Relaxed structures: I41/amd YSi2(001) on P212121 BaGeO3(001)

8 cells of YSi2(001) on 5 of BaGeO3(001), with [1-10] along [010]; the film is strained by +2.7% and +2.0% in the plane and −3.6% along its normal. The learned potential PET-MAD placed the film on the substrate, for up to three pairs of terminations. DFT then relaxed up to 6 Å on each side of the interface, with the rest of the substrate held and the rest of the film rigid, and the same atoms of each slab alone.

The interface (30 Ba, 30 Ge, 90 O, 64 Si and 32 Y atoms), relaxed in r2SCAN+rVV10:
246
Lattice="0 5.7 0 -22.9686 0 0 0 0 46.08" pbc="T T F"
O -21.89 5.239 7.008
O -17.296 5.239 7.008
O -12.703 5.239 7.008
O -8.109 5.239 7.008
O -3.515 5.239 7.008
Ba -19.666 1.008 7.411
Ba -15.072 1.008 7.411
Ba -10.478 1.008 7.411
Ba -5.884 1.008 7.411
Ba -1.291 1.008 7.411
O -21.894 2.298 7.939
O -17.3 2.298 7.939
O -12.706 2.298 7.939
O -8.113 2.298 7.939
O -3.519 2.298 7.939
Ge -22.184 3.985 8.123
Ge -17.59 3.985 8.123
Ge -12.997 3.985 8.123
Ge -8.403 3.985 8.123
Ge -3.809 3.985 8.123
O -19.388 4.011 8.462
O -14.794 4.011 8.462
O -10.2 4.011 8.462
O -5.606 4.011 8.462
O -1.013 4.011 8.462
O -21.687 4.425 9.823
O -17.093 4.425 9.823
O -12.5 4.425 9.823
O -7.906 4.425 9.823
O -3.312 4.425 9.823
Ge -19.91 4.561 10.091
Ge -15.316 4.561 10.091
Ge -10.722 4.561 10.091
Ge -6.128 4.561 10.091
Ge -1.535 4.561 10.091
O -19.615 0.567 10.175
O -15.021 0.567 10.175
O -10.428 0.567 10.175
O -5.834 0.567 10.175
O -1.24 0.567 10.175
Ba -21.971 1.796 10.896
Ba -17.378 1.796 10.896
Ba -12.784 1.796 10.896
Ba -8.19 1.796 10.896
Ba -3.597 1.796 10.896
O -19.564 3.496 11.395
O -14.97 3.496 11.395
O -10.376 3.496 11.395
O -5.782 3.496 11.395
O -1.189 3.496 11.395
O -21.799 0.644 13.269
O -17.205 0.644 13.269
O -12.611 0.644 13.269
O -8.018 0.644 13.269
O -3.424 0.644 13.269
Ba -19.415 4.665 13.746
Ba -14.821 4.665 13.746
Ba -10.227 4.665 13.746
Ba -5.633 4.665 13.746
Ba -1.04 4.665 13.746
O -21.773 3.449 14.4
O -17.179 3.449 14.4
O -12.585 3.449 14.4
O -7.992 3.449 14.4
O -3.398 3.449 14.4
Ge -21.481 1.754 14.549
Ge -16.887 1.754 14.549
Ge -12.293 1.754 14.549
Ge -7.7 1.754 14.549
Ge -3.106 1.754 14.549
O -19.697 1.648 14.867
O -15.103 1.648 14.867
O -10.509 1.648 14.867
O -5.915 1.648 14.867
O -1.322 1.648 14.867
O -21.993 1.202 16.191
O -17.4 1.202 16.191
O -12.806 1.202 16.191
O -8.212 1.202 16.191
O -3.618 1.202 16.191
Ge -19.184 1.097 16.508
Ge -14.59 1.097 16.508
Ge -9.997 1.097 16.508
Ge -5.403 1.097 16.508
Ge -0.809 1.097 16.508
O -19.476 5.101 16.657
O -14.882 5.101 16.657
O -10.289 5.101 16.657
O -5.695 5.101 16.657
O -1.101 5.101 16.657
Ba -21.712 3.885 17.312
Ba -17.118 3.885 17.312
Ba -12.524 3.885 17.312
Ba -7.93 3.885 17.312
Ba -3.337 3.885 17.312
O -19.502 2.206 17.788
O -14.908 2.206 17.788
O -10.315 2.206 17.788
O -5.721 2.206 17.788
O -1.127 2.206 17.788
O -21.872 5.038 19.694
O -17.288 4.997 19.677
O -8.11 5.006 19.67
O -3.512 5.045 19.679
O -12.704 4.933 19.786
Ba -19.665 1.001 20.132
Ba -10.486 0.967 20.148
Ba -5.86 1.002 20.125
Ba -1.268 1.01 20.129
Ba -15.044 0.958 20.163
O -21.903 2.238 20.768
O -17.298 2.21 20.814
O -8.097 2.212 20.797
O -3.488 2.243 20.756
O -12.704 2.131 20.854
Ge -3.801 3.923 20.949
Ge -22.182 3.924 20.968
Ge -17.621 3.896 20.957
Ge -8.41 3.899 20.951
Ge -12.991 3.814 21.065
O -19.395 3.976 21.303
O -10.178 3.951 21.324
O -5.575 3.954 21.31
O -0.99 4.03 21.312
O -14.766 3.866 21.416
O -21.662 4.427 22.626
O -17.119 4.503 22.574
O -7.872 4.507 22.56
O -3.294 4.471 22.595
O -12.432 4.257 22.735
O -14.968 0.523 22.94
O -19.637 0.607 22.912
O -10.483 0.568 22.911
O -5.784 0.598 22.915
Ge -19.885 4.609 22.928
Ge -6.105 4.611 22.9
Ge -1.523 4.639 22.924
O -1.24 0.629 22.979
Ge -15.357 4.547 22.97
Ge -10.66 4.555 22.956
Ba -17.37 1.645 23.632
Ba -8.171 1.645 23.595
Ba -21.976 1.807 23.668
Ba -3.579 1.831 23.656
Ba -12.8 1.645 23.826
O -19.503 3.505 24.219
O -5.835 3.498 24.214
O -1.195 3.485 24.181
O -10.09 3.55 24.238
O -15.225 3.448 24.293
Si -6.607 3.629 25.981
Si -18.733 3.672 26.007
Si -1.208 3.509 26.118
Si -15.489 0.77 26.404
Si -9.87 0.855 26.411
Y -9.72 3.722 26.413
Si -4.109 0.54 26.475
Si -21.231 0.566 26.481
Y -15.618 3.636 26.485
Si -12.666 3.679 26.492
Y -18.401 0.712 27.499
Y -1.186 0.65 27.501
Y -6.931 0.761 27.479
Y -12.673 0.764 27.619
Y -21.335 3.486 27.575
Y -4.016 3.484 27.589
Si -18.328 3.559 28.443
Si -7.037 3.6 28.423
Si -1.187 3.507 28.559
Si -21.253 0.682 28.726
Si -15.566 0.706 28.673
Si -4.086 0.652 28.719
Si -9.783 0.771 28.674
Si -12.672 3.595 28.737
Si -2.582 2.091 29.804
Si -19.76 2.18 29.777
Si -14.185 2.197 29.817
Si -8.375 2.236 29.797
Si -22.754 4.933 29.801
Si -16.941 4.891 29.788
Si -5.58 4.896 29.784
Si -11.139 4.955 29.814
Y -22.707 2.105 30.986
Y -16.983 2.113 30.993
Y -11.22 2.141 31.018
Y -5.502 2.104 30.975
Y -19.828 4.975 30.975
Y -14.12 4.985 31.013
Y -8.359 4.997 30.998
Y -2.627 4.95 30.986
Si -19.85 2.119 32.09
Si -14.108 2.119 32.09
Si -8.366 2.119 32.09
Si -2.624 2.119 32.09
Si -22.721 4.969 32.09
Si -16.979 4.969 32.09
Si -11.237 4.969 32.09
Si -5.495 4.969 32.09
Si -18.407 0.702 33.255
Si -12.665 0.702 33.255
Si -6.923 0.702 33.255
Si -1.181 0.702 33.255
Si -21.279 3.552 33.255
Si -15.536 3.552 33.255
Si -9.794 3.552 33.255
Si -4.052 3.552 33.255
Y -21.281 0.701 34.369
Y -15.539 0.701 34.369
Y -9.797 0.701 34.369
Y -4.054 0.701 34.369
Y -18.41 3.551 34.369
Y -12.668 3.551 34.369
Y -6.926 3.551 34.369
Y -1.183 3.551 34.369
Si -18.407 0.701 35.544
Si -12.665 0.701 35.544
Si -6.923 0.701 35.544
Si -1.18 0.701 35.544
Si -21.278 3.551 35.544
Si -15.536 3.551 35.544
Si -9.794 3.551 35.544
Si -4.051 3.551 35.544
Si -22.72 2.13 36.741
Si -16.978 2.13 36.741
Si -11.236 2.13 36.741
Si -5.493 2.13 36.741
Si -19.849 4.98 36.741
Si -14.107 4.98 36.741
Si -8.364 4.98 36.741
Si -2.622 4.98 36.741
Y -19.843 2.126 37.949
Y -14.101 2.126 37.949
Y -8.359 2.126 37.949
Y -2.617 2.126 37.949
Y -22.714 4.976 37.949
Y -16.972 4.976 37.949
Y -11.23 4.976 37.949
Y -5.488 4.976 37.949
Si -22.716 2.122 39.016
Si -16.974 2.122 39.016
Si -11.232 2.122 39.016
Si -5.49 2.122 39.016
Si -19.845 4.972 39.016
Si -14.103 4.972 39.016
Si -8.361 4.972 39.016
Si -2.619 4.972 39.016

The strained slab of I41/amd YSi2(001) alone (64 Si and 32 Y atoms), relaxed in r2SCAN+rVV10:
96
Lattice="0 5.7 0 -22.9686 0 0 0 0 25.92" pbc="T T F"
Si -21.284 0.719 6.658
Si -15.542 0.719 6.658
Si -9.8 0.719 6.658
Si -4.058 0.719 6.658
Si -18.413 3.569 6.658
Si -12.671 3.569 6.658
Si -6.929 3.569 6.658
Si -1.187 3.569 6.658
Y -18.413 0.719 7.76
Y -12.671 0.719 7.76
Y -6.929 0.719 7.76
Y -1.187 0.719 7.76
Y -21.284 3.569 7.76
Y -15.542 3.569 7.76
Y -9.8 3.569 7.76
Y -4.058 3.569 7.76
Si -21.285 0.72 8.919
Si -15.543 0.72 8.919
Si -9.801 0.72 8.919
Si -4.059 0.72 8.919
Si -18.414 3.57 8.919
Si -12.672 3.57 8.919
Si -6.93 3.57 8.919
Si -1.188 3.57 8.919
Si -19.847 2.143 10.097
Si -14.105 2.143 10.097
Si -8.363 2.143 10.097
Si -2.621 2.143 10.097
Si -22.718 4.993 10.097
Si -16.976 4.993 10.097
Si -11.234 4.993 10.097
Si -5.492 4.993 10.097
Y -22.72 2.142 11.28
Y -16.978 2.142 11.28
Y -11.236 2.142 11.28
Y -5.493 2.142 11.28
Y -19.849 4.992 11.28
Y -14.107 4.992 11.28
Y -8.364 4.992 11.28
Y -2.622 4.992 11.28
Si -19.852 2.139 12.376
Si -14.11 2.139 12.376
Si -8.368 2.139 12.376
Si -2.625 2.139 12.376
Si -22.723 4.989 12.376
Si -16.981 4.989 12.376
Si -11.239 4.989 12.376
Si -5.497 4.989 12.376
Si -18.409 0.722 13.541
Si -12.667 0.722 13.541
Si -6.925 0.722 13.541
Si -1.183 0.722 13.541
Si -21.28 3.572 13.541
Si -15.538 3.572 13.541
Si -9.796 3.572 13.541
Si -4.054 3.572 13.541
Y -21.283 0.721 14.656
Y -15.541 0.721 14.656
Y -9.798 0.721 14.656
Y -4.056 0.721 14.656
Y -18.412 3.571 14.656
Y -12.669 3.571 14.656
Y -6.927 3.571 14.656
Y -1.185 3.571 14.656
Si -18.409 0.721 15.83
Si -12.667 0.721 15.83
Si -6.924 0.721 15.83
Si -1.182 0.721 15.83
Si -21.28 3.571 15.83
Si -15.537 3.571 15.83
Si -9.795 3.571 15.83
Si -4.053 3.571 15.83
Si -22.722 2.15 17.027
Si -16.98 2.15 17.027
Si -11.237 2.15 17.027
Si -5.495 2.15 17.027
Si -19.851 5 17.027
Si -14.108 5 17.027
Si -8.366 5 17.027
Si -2.624 5 17.027
Y -19.845 2.145 18.235
Y -14.103 2.145 18.235
Y -8.361 2.145 18.235
Y -2.618 2.145 18.235
Y -22.716 4.995 18.235
Y -16.974 4.995 18.235
Y -11.232 4.995 18.235
Y -5.489 4.995 18.235
Si -22.718 2.141 19.302
Si -16.976 2.141 19.302
Si -11.234 2.141 19.302
Si -5.492 2.141 19.302
Si -19.847 4.992 19.302
Si -14.105 4.992 19.302
Si -8.363 4.992 19.302
Si -2.62 4.992 19.302
